Relaxed point defects in CaSGeCl (P-3m1)

Each is one defect in a periodic cell, named by the atoms that it adds and removes. Nearby atoms may have rearranged, and its site needn't be the most stable one. Unless it was free, the lattice is the bulk crystal's, which may come from another functional.

One Ca vacancy (Ca13Cl14Ge14S14, charge -2), loosely relaxed in r2SCAN+rVV10:
55
Lattice="-8.2409 -7.1368 0 -10.3011 3.5684 0 0 0 -13.7961" pbc="T T T"
Cl -10.554 -5.817 -12.468
Cl -16.248 -2.234 -12.464
Cl -10.291 0.915 -12.464
Cl -12.363 -2.377 -12.265
Cl -8.222 -2.367 -12.303
Cl -4.139 -2.366 -12.302
Cl -6.178 1.166 -12.303
Ca -14.502 -3.555 -10.956
Ca -10.271 -3.646 -10.959
Ca -12.308 0.067 -10.957
Ca -6.21 -3.643 -10.937
Ca -4.037 0.01 -10.932
Ca -8.287 0.069 -10.935
S -8.242 -4.867 -9.507
S -12.395 -4.74 -9.453
S -14.384 -1.166 -9.45
S -10.298 -1.231 -9.453
S -6.178 -1.19 -9.484
S -1.949 -1.132 -9.507
S -8.334 2.44 -9.501
Ge -8.249 -4.78 -7.328
Ge -6.192 -1.207 -7.261
Ge -2.069 -1.208 -7.33
Ge -8.255 2.36 -7.325
Ge -12.36 -4.784 -7.234
Ge -14.441 -1.204 -7.231
Ge -10.305 -1.197 -7.233
Ge -10.281 -5.958 -6.54
Ge -16.5 -2.39 -6.544
Ge -12.362 -2.377 -6.53
Ge -8.24 -2.391 -6.535
Ge -4.113 -2.367 -6.538
Ge -10.306 1.214 -6.54
Ge -6.192 1.198 -6.542
S -10.293 -5.956 -4.29
S -16.496 -2.37 -4.293
S -12.36 -2.373 -4.289
S -8.233 -2.381 -4.288
S -4.114 -2.362 -4.29
S -10.288 1.207 -4.29
S -6.19 1.195 -4.293
Ca -8.238 -7.133 -2.795
Ca -14.44 -3.552 -2.837
Ca -10.299 -3.586 -2.837
Ca -6.171 -3.567 -2.824
Ca -12.339 0.015 -2.839
Ca -8.245 -0.001 -2.823
Ca -4.118 0.012 -2.823
Cl -12.393 -4.734 -1.485
Cl -14.384 -1.162 -1.483
Cl -10.297 -1.226 -1.483
Cl -8.233 -4.742 -1.443
Cl -6.177 -1.185 -1.442
Cl -2.067 -1.189 -1.442
Cl -8.23 2.374 -1.444

One Ge vacancy (Ca14Cl14Ge13S14, charge -2), loosely relaxed in r2SCAN+rVV10:
55
Lattice="-8.2409 -7.1368 0 -10.3011 3.5684 0 0 0 -13.7961" pbc="T T T"
Cl -10.342 -5.991 -12.362
Cl -16.437 -2.405 -12.361
Cl -8.248 -2.36 -12.359
Cl -12.326 -2.416 -12.309
Cl -4.178 -2.427 -12.302
Cl -10.311 1.207 -12.332
Cl -6.173 1.179 -12.323
Ca -8.228 -7.061 -10.891
Ca -14.405 -3.576 -10.916
Ca -10.203 -3.642 -10.866
Ca -6.303 -3.643 -10.854
Ca -12.364 -0.017 -10.945
Ca -8.258 -0.005 -10.927
Ca -4.124 -0.036 -10.915
S -12.339 -4.781 -9.47
S -14.441 -1.191 -9.466
S -10.317 -1.202 -9.482
S -6.202 -1.211 -9.47
S -2.045 -1.216 -9.483
S -8.223 2.359 -9.484
S -8.266 -4.825 -9.376
Ge -12.138 -4.798 -7.227
Ge -10.27 -1.291 -7.224
Ge -6.346 -1.26 -7.219
Ge -14.628 -1.138 -7.231
Ge -1.93 -1.093 -7.243
Ge -8.214 2.524 -7.227
Ge -9.698 -5.715 -6.618
Ge -6.767 -5.726 -6.611
Ge -8.332 -2.906 -6.568
Ge -12.462 -2.37 -6.583
Ge -4.136 -2.264 -6.572
Ge -10.206 1.136 -6.585
Ge -6.122 1.185 -6.57
S -10.203 -5.894 -4.359
S -12.365 -2.383 -4.325
S -8.261 -2.372 -4.294
S -4.132 -2.36 -4.322
S -16.542 -2.34 -4.339
S -10.293 1.211 -4.322
S -6.171 1.196 -4.326
Ca -6.218 -3.559 -2.857
Ca -14.464 -3.538 -2.922
Ca -12.359 0.004 -2.903
Ca -8.242 -0.013 -2.89
Ca -4.067 0.037 -2.922
Ca -8.222 -7.115 -2.839
Ca -10.28 -3.561 -2.844
Cl -12.383 -4.743 -1.492
Cl -14.418 -1.179 -1.48
Cl -10.315 -1.161 -1.453
Cl -2.065 -1.192 -1.473
Cl -6.136 -1.145 -1.484
Cl -8.216 2.369 -1.46
Cl -8.242 -4.754 -1.389

One Ge vacancy (Ca14Cl14Ge13S14, charge +1, atomic moments summing to 0.6 μB), loosely relaxed in r2SCAN+rVV10:
55
Lattice="-8.2409 -7.1368 0 -10.3011 3.5684 0 0 0 -13.7961" pbc="T T T"
Cl -12.531 -2.296 -12.431
Cl -3.969 -2.282 -12.439
Cl -10.293 1.026 -12.417
Cl -6.182 1.183 -12.36
Cl -10.209 -5.891 -12.296
Cl -8.239 -2.477 -12.317
Cl -16.582 -2.345 -12.309
Ca -10.488 -3.45 -11.178
Ca -5.995 -3.469 -11.192
Ca -10.304 3.357 -11.135
Ca -14.481 -3.587 -10.962
Ca -8.207 -0.043 -10.954
Ca -4.107 0.049 -10.964
Ca -12.365 0.003 -10.902
S -12.33 -4.701 -9.538
S -6.142 -1.26 -9.539
S -14.493 -1.183 -9.527
S -10.288 -1.246 -9.528
S -2.037 -1.137 -9.516
S -8.292 2.363 -9.521
S -8.25 -4.828 -7.307
Ge -12.341 -4.715 -7.299
Ge -6.168 -1.261 -7.296
Ge -10.37 -1.208 -7.283
Ge -14.463 -1.133 -7.288
Ge -2.011 -1.138 -7.275
Ge -8.203 2.333 -7.275
Ge -10.275 -5.879 -6.565
Ge -16.497 -2.385 -6.582
Ge -8.281 -2.43 -6.611
Ge -12.434 -2.332 -6.561
Ge -6.122 1.138 -6.598
Ge -10.28 1.201 -6.564
Ge -4.08 -2.322 -6.548
S -10.276 -5.933 -4.356
S -16.503 -2.377 -4.366
S -8.241 -2.414 -4.388
S -6.165 1.181 -4.367
S -12.376 -2.364 -4.338
S -4.105 -2.374 -4.329
S -10.316 1.183 -4.337
Ca -14.427 -3.575 -2.883
Ca -10.3 -3.563 -2.88
Ca -6.189 -3.569 -2.887
Ca -8.235 -0.011 -2.905
Ca -4.119 0.009 -2.86
Ca -10.289 3.564 -2.867
Ca -12.361 0 -2.833
Cl -8.24 -4.756 -1.488
Cl -12.356 -4.748 -1.48
Cl -14.454 -1.196 -1.484
Cl -10.277 -1.204 -1.486
Cl -6.187 -1.196 -1.49
Cl -2.048 -1.163 -1.474
Cl -8.23 2.361 -1.489

One Ge vacancy (Ca14Cl14Ge13S14, charge -1, atomic moments summing to 0.6 μB), relaxed in r2SCAN+rVV10:
55
Lattice="-8.2409 -7.1368 0 -10.3011 3.5684 0 0 0 -13.7961" pbc="T T T"
Cl -10.339 -5.995 -12.374
Cl -16.437 -2.404 -12.359
Cl -8.249 -2.325 -12.367
Cl -12.32 -2.415 -12.323
Cl -4.18 -2.428 -12.316
Cl -10.306 1.245 -12.316
Cl -6.18 1.183 -12.329
Ca -12.363 -0.01 -10.977
Ca -4.121 -0.036 -10.95
Ca -8.233 -7.025 -10.881
Ca -14.4 -3.572 -10.938
Ca -10.201 -3.642 -10.908
Ca -6.306 -3.632 -10.882
Ca -8.259 0.016 -10.934
S -12.34 -4.786 -9.48
S -14.433 -1.186 -9.474
S -10.315 -1.206 -9.487
S -6.193 -1.195 -9.479
S -2.053 -1.213 -9.478
S -8.219 2.385 -9.473
S -8.265 -4.766 -9.358
Ge -12.193 -4.786 -7.254
Ge -10.334 -1.255 -7.256
Ge -6.244 -1.242 -7.25
Ge -14.567 -1.147 -7.253
Ge -1.949 -1.097 -7.25
Ge -8.198 2.496 -7.232
Ge -9.879 -5.763 -6.586
Ge -8.307 -2.738 -6.611
Ge -12.463 -2.379 -6.568
Ge -4.102 -2.302 -6.552
Ge -16.888 -2.196 -6.569
Ge -10.22 1.162 -6.572
Ge -6.116 1.177 -6.547
S -8.258 -2.422 -4.353
S -10.238 -5.93 -4.335
S -16.534 -2.358 -4.317
S -12.375 -2.39 -4.321
S -4.135 -2.367 -4.316
S -10.296 1.199 -4.321
S -6.168 1.185 -4.316
Ca -14.453 -3.556 -2.872
Ca -12.362 -0.002 -2.883
Ca -8.246 -0.026 -2.884
Ca -4.087 0.016 -2.868
Ca -18.534 -3.563 -2.812
Ca -10.299 -3.575 -2.84
Ca -6.207 -3.567 -2.836
Cl -12.384 -4.748 -1.47
Cl -14.418 -1.183 -1.472
Cl -10.309 -1.18 -1.469
Cl -6.166 -1.168 -1.475
Cl -2.067 -1.208 -1.457
Cl -8.226 2.337 -1.46
Cl -8.247 -4.747 -1.406

One Cl vacancy (Ca14Cl13Ge14S14, charge +1), loosely relaxed in r2SCAN+rVV10:
55
Lattice="-8.2409 -7.1368 0 -10.3011 3.5684 0 0 0 -13.7961" pbc="T T T"
Cl -10.282 -5.942 -12.379
Cl -16.5 -2.365 -12.381
Cl -8.248 -2.403 -12.377
Cl -6.184 1.189 -12.36
Cl -12.37 -2.38 -12.344
Cl -4.115 -2.376 -12.341
Cl -10.301 1.177 -12.343
Ca -18.528 -3.571 -10.966
Ca -14.427 -3.569 -10.963
Ca -10.309 -3.582 -10.963
Ca -6.186 -3.559 -10.965
Ca -12.362 -0.003 -10.951
Ca -8.24 -0.007 -10.963
Ca -4.117 0.004 -10.963
S -12.362 -4.766 -9.467
S -8.24 -4.761 -9.49
S -14.448 -1.186 -9.493
S -10.296 -1.22 -9.489
S -6.186 -1.188 -9.471
S -2.04 -1.173 -9.49
S -8.234 2.378 -9.468
Ge -8.245 -4.767 -7.269
Ge -14.442 -1.193 -7.269
Ge -10.308 -1.217 -7.265
Ge -2.053 -1.195 -7.266
Ge -12.373 -4.77 -7.237
Ge -6.183 -1.196 -7.242
Ge -8.236 2.361 -7.239
Ge -12.387 -2.359 -6.564
Ge -4.098 -2.358 -6.563
Ge -10.292 1.169 -6.568
Ge -10.288 -5.928 -6.523
Ge -16.492 -2.369 -6.521
Ge -8.233 -2.383 -6.52
Ge -6.174 1.194 -6.497
S -10.256 -5.9 -4.263
S -16.538 -2.353 -4.263
S -8.229 -2.433 -4.26
S -12.555 -2.288 -4.325
S -3.957 -2.249 -4.325
S -10.273 0.982 -4.33
S -6.182 1.193 -4.255
Ca -5.977 -3.46 -3.024
Ca -10.496 -3.443 -3.028
Ca -10.308 3.343 -3.031
Ca -14.497 -3.572 -2.776
Ca -8.197 -0.054 -2.775
Ca -4.087 0.072 -2.779
Ca -12.364 0.008 -2.736
Cl -12.339 -4.672 -1.441
Cl -14.481 -1.162 -1.429
Cl -10.291 -1.249 -1.434
Cl -6.116 -1.242 -1.444
Cl -2.005 -1.142 -1.431
Cl -8.321 2.361 -1.439

One interstitial Ca atom (Ca15Cl14Ge14S14, charge +2), relaxed in r2SCAN+rVV10:
57
Lattice="-8.2409 -7.1368 0 -10.3011 3.5684 0 0 0 -13.7961" pbc="T T T"
Ca -8.234 -7.128 -13.703
Cl -12.339 -2.363 -12.298
Cl -8.214 -2.389 -12.304
Cl -4.084 -2.348 -12.302
Cl -6.18 1.195 -12.301
Cl -10.11 -6.036 -12.124
Cl -16.636 -2.462 -12.13
Cl -10.27 1.399 -12.125
Ca -14.342 -3.589 -10.884
Ca -10.283 -3.493 -10.874
Ca -6.149 -3.493 -10.868
Ca -12.389 -0.016 -10.871
Ca -8.167 -0.035 -10.857
Ca -4.153 -0.012 -10.856
Ca -18.503 -3.554 -10.235
S -14.431 -1.2 -9.45
S -12.308 -4.762 -9.441
S -8.221 -4.577 -9.35
S -6.152 -1.183 -9.354
S -10.283 -1.143 -9.437
S -2.168 -1.255 -9.347
S -8.064 2.303 -9.346
Ge -12.377 -4.76 -7.208
Ge -14.42 -1.186 -7.217
Ge -10.299 -1.212 -7.205
Ge -8.243 -4.73 -7.122
Ge -6.181 -1.197 -7.12
Ge -2.086 -1.207 -7.117
Ge -8.219 2.355 -7.118
Ge -10.318 -5.912 -6.496
Ge -12.356 -2.361 -6.496
Ge -16.451 -2.348 -6.499
Ge -10.295 1.172 -6.499
Ge -4.118 -2.371 -6.404
Ge -8.233 -2.349 -6.404
Ge -6.159 1.204 -6.405
S -10.433 -5.854 -4.266
S -12.353 -2.367 -4.261
S -16.329 -2.287 -4.269
S -10.284 1.035 -4.27
S -8.226 -2.402 -4.171
S -4.077 -2.346 -4.171
S -6.2 1.215 -4.173
Ca -8.23 -7.127 -3.378
Ca -14.352 -3.537 -2.754
Ca -10.341 -3.517 -2.755
Ca -12.358 -0.052 -2.756
Ca -6.116 -3.529 -2.744
Ca -8.227 -0.049 -2.737
Ca -4.162 0.041 -2.737
Cl -8.235 -4.949 -1.491
Cl -1.872 -1.086 -1.488
Cl -8.397 2.493 -1.487
Cl -12.326 -4.748 -1.312
Cl -14.421 -1.197 -1.317
Cl -10.299 -1.159 -1.314
Cl -6.168 -1.183 -1.321

One interstitial Ge atom (Ca14Cl14Ge15S14, charge +2), loosely relaxed in r2SCAN+rVV10:
57
Lattice="-8.2409 -7.1368 0 -10.3011 3.5684 0 0 0 -13.7961" pbc="T T T"
Cl -10.436 -6.021 -12.466
Cl -16.626 -2.329 -12.451
Cl -12.383 -2.314 -12.463
Cl -4.13 -2.209 -12.498
Cl -6.052 1.079 -12.498
Cl -8.258 -2.468 -12.402
Cl -10.204 1.141 -12.418
Ca -14.497 -3.543 -11.229
Ca -10.389 -3.522 -11.079
Ca -6.13 -3.544 -11.149
Ca -12.35 -0.017 -11.137
Ca -8.212 -0.034 -11.073
Ca -10.318 3.474 -11.07
Ca -4.187 -0.013 -10.805
S -12.511 -4.652 -9.697
S -2.064 -1.313 -9.67
S -6.273 -1.307 -9.559
S -14.46 -1.198 -9.628
S -10.29 -1.179 -9.6
S -8.212 2.379 -9.628
S -8.822 -5.082 -9.247
Ge -12.252 -4.642 -7.493
Ge -1.889 -1.198 -7.461
Ge -14.252 -1.176 -7.4
Ge -10.146 -1.125 -7.385
Ge -6.018 -1.12 -7.353
Ge -8.137 2.445 -7.403
Ge -10.088 -5.837 -7.236
Ge -7.995 -4.615 -7.139
Ge -12.164 -2.294 -6.659
Ge -3.947 -2.337 -6.716
Ge -6.039 1.31 -6.736
Ge -16.275 -2.33 -6.622
Ge -8.074 -2.208 -6.564
Ge -10.136 1.258 -6.645
Ge -3.685 0.254 -4.928
S -3.977 -2.124 -4.452
S -5.895 1.165 -4.468
S -12.255 -2.375 -4.438
S -16.439 -2.315 -4.403
S -8.21 -2.332 -4.352
S -10.167 1.303 -4.422
S -10.635 -6.146 -3.297
Ca -14.349 -3.475 -2.969
Ca -6.069 -3.465 -2.951
Ca -12.212 0.025 -2.97
Ca -8.109 0.062 -2.918
Ca -18.427 -3.552 -2.761
Ca -10.255 -3.489 -2.754
Cl -14.323 -1.068 -1.604
Cl -6.023 -1.099 -1.568
Cl -8.065 -4.651 -1.504
Cl -10.151 -1.082 -1.508
Cl -8.049 2.404 -1.518
Cl -12.467 -4.27 -1.237
Cl -11.96 2.056 -1.228
Ca -3.733 0.215 -0.891

One interstitial Ge atom (Ca14Cl14Ge15S14, charge -2), loosely relaxed in r2SCAN+rVV10:
57
Lattice="-8.2409 -7.1368 0 -10.3011 3.5684 0 0 0 -13.7961" pbc="T T T"
Cl -10.304 -5.98 -12.368
Cl -12.37 -2.415 -12.373
Cl -8.266 -2.424 -12.358
Cl -10.321 1.181 -12.389
Cl -6.177 1.163 -12.411
Cl -4.193 -2.454 -12.325
Cl -16.481 -2.385 -12.323
Ca -14.428 -3.607 -10.962
Ca -12.38 -0.037 -10.985
Ca -8.247 -0.027 -11.013
Ca -4.117 -0.041 -10.976
Ca -10.322 -3.597 -10.948
Ca -10.296 3.545 -10.932
Ca -6.264 -3.62 -10.814
S -8.416 -4.856 -9.487
S -12.398 -4.802 -9.528
S -2.075 -1.252 -9.525
S -14.376 -1.248 -9.509
S -10.293 -1.189 -9.538
S -6.192 -1.139 -9.53
S -8.235 2.307 -9.526
Ge -7.063 -4.31 -7.705
Ge -12.503 -4.828 -7.272
Ge -6.257 -1.58 -7.317
Ge -14.198 -1.332 -7.258
Ge -2.195 -1.074 -7.28
Ge -10.392 -0.939 -7.311
Ge -8.169 2.179 -7.273
Ge -16.165 -2.614 -6.671
Ge -4.09 -2.508 -6.559
Ge -12.191 -2.424 -6.624
Ge -10.41 1.4 -6.577
Ge -10.447 -5.867 -6.547
Ge -6.19 0.896 -6.527
Ge -8.504 -2.138 -6.412
Ge -8.657 -4.471 -5.769
S -16.397 -2.486 -4.415
S -12.309 -2.335 -4.383
S -10.653 -6.225 -4.289
S -4.131 -2.408 -4.315
S -10.315 1.193 -4.339
S -6.209 1.217 -4.277
S -8.019 -1.901 -4.214
Ca -10.164 -3.599 -3.184
Ca -8.335 -7.078 -3.025
Ca -6.222 -3.612 -2.993
Ca -14.347 -3.545 -2.907
Ca -12.361 0.007 -2.881
Ca -4.276 -0.065 -2.706
Ca -8.278 0.199 -2.658
Cl -8.259 -4.758 -1.568
Cl -12.28 -4.696 -1.513
Cl -14.446 -1.166 -1.511
Cl -10.337 -1.242 -1.509
Cl -2.048 -1.206 -1.453
Cl -6.279 -1.287 -1.358
Cl -8.282 2.614 -1.448

One interstitial Ge atom (Ca14Cl14Ge15S14, charge -4), loosely relaxed in r2SCAN+rVV10:
57
Lattice="-8.2409 -7.1368 0 -10.3011 3.5684 0 0 0 -13.7961" pbc="T T T"
Cl -10.363 -5.96 -12.388
Cl -10.453 1.132 -12.379
Cl -6.284 1.178 -12.367
Cl -8.279 -2.466 -12.344
Cl -16.498 -2.416 -12.297
Cl -12.451 -2.438 -12.269
Cl -4.216 -2.438 -12.332
Ca -8.34 -0.052 -10.95
Ca -10.352 -3.639 -10.867
Ca -4.218 -0.027 -10.945
Ca -0.086 -0.047 -10.929
Ca -14.544 -3.651 -10.766
Ca -6.244 -3.61 -10.816
Ca -12.458 -0.027 -10.845
S -12.42 -4.809 -9.512
S -8.293 -4.845 -9.457
S -10.378 -1.256 -9.506
S -6.284 -1.192 -9.463
S -2.175 -1.167 -9.515
S -8.437 2.244 -9.501
S -14.465 -1.239 -9.43
Ge -2.555 -0.358 -7.355
Ge -7.365 -4.948 -7.296
Ge -9.026 1.555 -7.31
Ge -12.252 -5.1 -7.224
Ge -10.051 -1.085 -7.24
Ge -14.1 -1.112 -7.145
Ge -6.292 -1.015 -7.146
Ge -4.153 -2.191 -6.698
Ge -15.717 -2.913 -6.627
Ge -12.073 -2.482 -6.646
Ge -8.147 -2.53 -6.563
Ge -6.509 1.522 -6.63
Ge -9.831 -4.714 -6.506
Ge -0.285 -0.157 -6.279
Ge -11.445 0.831 -6.235
S -10.341 -5.65 -4.406
S -16.264 -2.351 -4.417
S -4.015 -2.277 -4.387
S -12.257 -2.341 -4.328
S -8.128 -2.346 -4.28
S -10.143 0.973 -4.284
S -6.206 1.252 -4.333
Ca -18.484 -3.546 -3.246
Ca -4.064 0.123 -3.054
Ca -6.04 -3.569 -3.002
Ca -14.34 -3.54 -2.903
Ca -12.28 0.034 -2.893
Ca -10.21 -3.483 -2.814
Ca -8.119 0.006 -2.813
Cl -8.084 -4.811 -1.569
Cl -1.988 -1.048 -1.624
Cl -6.01 -1.186 -1.486
Cl -14.324 -1.145 -1.462
Cl -8.26 2.459 -1.518
Cl -12.312 -4.73 -1.441
Cl -10.234 -1.157 -1.357

One interstitial Ge atom (Ca14Cl14Ge15S14, charge -1, atomic moments summing to 0.5 μB), loosely relaxed in r2SCAN+rVV10:
57
Lattice="-8.2409 -7.1368 0 -10.3011 3.5684 0 0 0 -13.7961" pbc="T T T"
Cl -10.317 -5.971 -12.366
Cl -16.487 -2.407 -12.357
Cl -12.395 -2.395 -12.382
Cl -8.272 -2.376 -12.388
Cl -4.179 -2.414 -12.355
Cl -10.331 1.185 -12.376
Cl -6.194 1.164 -12.393
Ca -14.431 -3.603 -10.973
Ca -10.331 -3.57 -10.996
Ca -6.249 -3.603 -10.967
Ca -12.393 -0.018 -10.989
Ca -8.265 -0.006 -10.992
Ca -4.134 -0.022 -10.972
Ca -10.312 3.554 -10.955
S -12.386 -4.78 -9.518
S -8.407 -4.818 -9.515
S -14.402 -1.248 -9.512
S -10.325 -1.189 -9.538
S -6.212 -1.159 -9.522
S -2.082 -1.23 -9.522
S -8.248 2.347 -9.52
Ge -6.924 -4.139 -7.917
Ge -12.381 -4.795 -7.277
Ge -14.28 -1.329 -7.259
Ge -6.179 -1.258 -7.268
Ge -2.161 -1.168 -7.28
Ge -10.341 -1.069 -7.305
Ge -8.226 2.251 -7.281
Ge -10.363 -5.944 -6.553
Ge -16.332 -2.535 -6.61
Ge -4.135 -2.493 -6.578
Ge -12.242 -2.416 -6.585
Ge -10.381 1.278 -6.569
Ge -8.339 -2.211 -6.527
Ge -6.161 1.126 -6.53
Ge -8.456 -4.637 -5.735
S -10.586 -6.12 -4.265
S -16.385 -2.526 -4.344
S -12.34 -2.382 -4.347
S -4.153 -2.414 -4.334
S -8.186 -2.07 -4.261
S -10.333 1.19 -4.329
S -6.204 1.183 -4.284
Ca -10.26 -3.599 -2.991
Ca -6.23 -3.614 -2.959
Ca -12.385 -0.015 -2.881
Ca -0.083 0.016 -2.934
Ca -14.358 -3.59 -2.826
Ca -4.241 -0.085 -2.739
Ca -8.288 0.128 -2.724
Cl -12.304 -4.758 -1.457
Cl -8.257 -4.767 -1.531
Cl -14.461 -1.179 -1.498
Cl -10.349 -1.229 -1.486
Cl -2.069 -1.232 -1.455
Cl -6.279 -1.281 -1.411
Cl -8.284 2.509 -1.432

One interstitial Ge atom (Ca14Cl14Ge15S14, charge -3, atomic moments summing to 0.6 μB), loosely relaxed in r2SCAN+rVV10:
57
Lattice="-8.2409 -7.1368 0 -10.3011 3.5684 0 0 0 -13.7961" pbc="T T T"
Cl -10.321 -5.962 -12.36
Cl -10.446 1.141 -12.355
Cl -6.257 1.198 -12.357
Cl -8.264 -2.48 -12.345
Cl -16.498 -2.427 -12.277
Cl -12.436 -2.434 -12.265
Cl -4.178 -2.431 -12.33
Ca -8.32 -0.057 -10.985
Ca -4.182 -0.024 -10.961
Ca -10.332 -3.635 -10.875
Ca -0.063 -0.055 -10.898
Ca -14.52 -3.639 -10.768
Ca -6.215 -3.602 -10.838
Ca -12.444 -0.03 -10.832
S -12.404 -4.812 -9.507
S -10.351 -1.265 -9.506
S -6.252 -1.176 -9.482
S -2.151 -1.162 -9.456
S -8.408 2.22 -9.47
S -8.248 -4.834 -9.429
S -14.463 -1.223 -9.411
Ge -7.441 -4.948 -7.258
Ge -10.016 -1.207 -7.252
Ge -2.526 -0.297 -7.319
Ge -8.995 1.516 -7.305
Ge -12.377 -5.066 -7.23
Ge -14.045 -1.027 -7.155
Ge -6.22 -0.943 -7.194
Ge -15.708 -2.767 -6.589
Ge -12.091 -2.494 -6.645
Ge -8.009 -2.506 -6.61
Ge -4.11 -2.125 -6.647
Ge -6.57 1.582 -6.611
Ge -9.906 -4.781 -6.527
Ge -11.431 0.78 -6.42
Ge -0.241 -0.16 -6.262
S -10.282 -5.779 -4.425
S -16.317 -2.348 -4.374
S -4.043 -2.301 -4.362
S -10.273 1.049 -4.36
S -12.278 -2.363 -4.343
S -8.159 -2.38 -4.338
S -6.214 1.258 -4.347
Ca -18.479 -3.554 -3.096
Ca -6.083 -3.554 -2.961
Ca -4.092 0.094 -3.024
Ca -14.36 -3.546 -2.879
Ca -10.229 -3.519 -2.859
Ca -12.317 0.015 -2.874
Ca -8.188 0 -2.92
Cl -2.015 -1.073 -1.582
Cl -8.127 -4.792 -1.54
Cl -12.299 -4.747 -1.469
Cl -14.362 -1.156 -1.453
Cl -6.09 -1.153 -1.514
Cl -8.266 2.398 -1.519
Cl -10.234 -1.167 -1.424

One interstitial S atom (Ca14Cl14Ge14S15, charge +2), loosely relaxed in r2SCAN+rVV10:
57
Lattice="-8.2409 -7.1368 0 -10.3011 3.5684 0 0 0 -13.7961" pbc="T T T"
Cl -10.357 -5.837 -12.457
Cl -16.484 -2.284 -12.452
Cl -6.274 1.198 -12.463
Cl -8.252 -2.38 -12.382
Cl -4.129 -2.359 -12.417
Cl -12.345 -2.345 -12.406
Cl -10.308 1.16 -12.403
Ca -8.266 -7.072 -11.205
Ca -14.435 -3.527 -11.152
Ca -4.176 0.063 -11.15
Ca -12.397 0.019 -11.056
Ca -10.322 -3.533 -11.007
Ca -6.176 -3.528 -11.023
Ca -8.255 -0.027 -11.023
S -2.102 -1.113 -9.691
S -8.253 2.414 -9.654
S -8.252 -4.758 -9.551
S -14.424 -1.192 -9.553
S -12.449 -4.722 -9.526
S -10.338 -1.128 -9.473
S -6.158 -1.143 -9.525
Ge -2.318 -0.771 -7.561
Ge -8.213 2.836 -7.536
Ge -14.378 -0.915 -7.364
Ge -8.313 -4.788 -7.34
Ge -12.66 -4.551 -7.331
Ge -10.217 -1.49 -7.318
Ge -6.188 -1.159 -7.311
S -10.428 2.669 -6.731
Ge -10.545 -5.639 -6.602
Ge -16.394 -2.045 -6.565
Ge -8.105 -2.483 -6.527
Ge -12.49 -2.217 -6.475
Ge -4.056 -2.179 -6.546
Ge -6.505 1.171 -6.452
Ge -9.658 0.626 -6.093
S -10.346 -5.956 -4.42
S -16.395 -2.409 -4.402
S -3.989 -2.408 -4.353
S -12.36 -2.367 -4.291
S -8.193 -2.349 -4.312
S -6.254 1.153 -4.265
S -10.119 0.875 -4.003
Ca -10.273 3.525 -3.002
Ca -10.261 -3.632 -2.851
Ca -6.13 -3.613 -2.884
Ca -4.077 -0.024 -2.87
Ca -14.408 -3.596 -2.79
Ca -12.343 -0.076 -2.631
Ca -8.124 -0.106 -2.432
Cl -8.188 -4.844 -1.557
Cl -12.347 -4.798 -1.486
Cl -1.982 -1.153 -1.504
Cl -5.974 -1.324 -1.397
Cl -14.449 -1.231 -1.422
Cl -8.261 2.454 -1.43
Cl -10.29 -1.37 -1.325

One interstitial S atom (Ca14Cl14Ge14S15, charge -2), loosely relaxed in r2SCAN+rVV10:
57
Lattice="-8.2409 -7.1368 0 -10.3011 3.5684 0 0 0 -13.7961" pbc="T T T"
Cl -5.98 1.156 -12.535
Cl -8.189 -2.436 -12.37
Cl -12.131 -2.278 -12.395
Cl -4.124 -2.364 -12.321
Cl -16.51 -2.333 -12.323
Cl -10.384 1.266 -12.306
Cl -10.18 -5.958 -12.22
Ca -14.227 -3.498 -11.213
Ca -8.161 0.019 -11.194
Ca -6.141 -3.559 -10.854
Ca -12.381 0.035 -10.866
Ca -4.096 0.033 -10.908
Ca -10.196 -3.556 -10.837
Ca -10.229 3.528 -10.655
S -7.852 2.379 -9.871
S -12.316 -4.699 -9.475
S -14.396 -1.257 -9.489
S -10.29 -1.117 -9.475
S -6.194 -1.133 -9.483
S -8.167 -4.731 -9.384
S -2.183 -1.206 -9.384
Ge -8.276 1.067 -8.067
S -9.733 2.65 -7.389
Ge -12.363 -4.663 -7.214
Ge -14.442 -1.179 -7.22
Ge -10.276 -1.157 -7.202
Ge -2.527 -1.074 -7.158
Ge -6.295 -0.939 -7.182
Ge -7.991 -4.849 -7.114
Ge -10.275 -5.845 -6.552
Ge -8.209 -2.364 -6.576
Ge -4.445 -2.385 -6.574
Ge -12.338 -2.28 -6.605
Ge -6.391 1.765 -6.528
Ge -16.137 -2.831 -6.404
Ge -10.967 1.131 -6.332
S -10.325 -5.89 -4.291
S -4.154 -2.359 -4.317
S -12.403 -2.295 -4.329
S -8.254 -2.301 -4.306
S -6.257 1.302 -4.309
S -16.506 -2.352 -4.179
S -10.374 1.263 -4.183
Ca -10.325 -3.489 -2.897
Ca -6.208 -3.528 -2.857
Ca -8.265 0.056 -2.859
Ca -4.179 0.062 -2.931
Ca -8.289 -7.055 -2.753
Ca -14.45 -3.513 -2.787
Ca -12.42 0.054 -2.783
Cl -12.341 -4.7 -1.462
Cl -6.204 -1.137 -1.473
Cl -8.29 -4.654 -1.418
Cl -14.445 -1.137 -1.374
Cl -10.309 -1.135 -1.433
Cl -2.179 -1.104 -1.414
Cl -8.28 2.392 -1.368
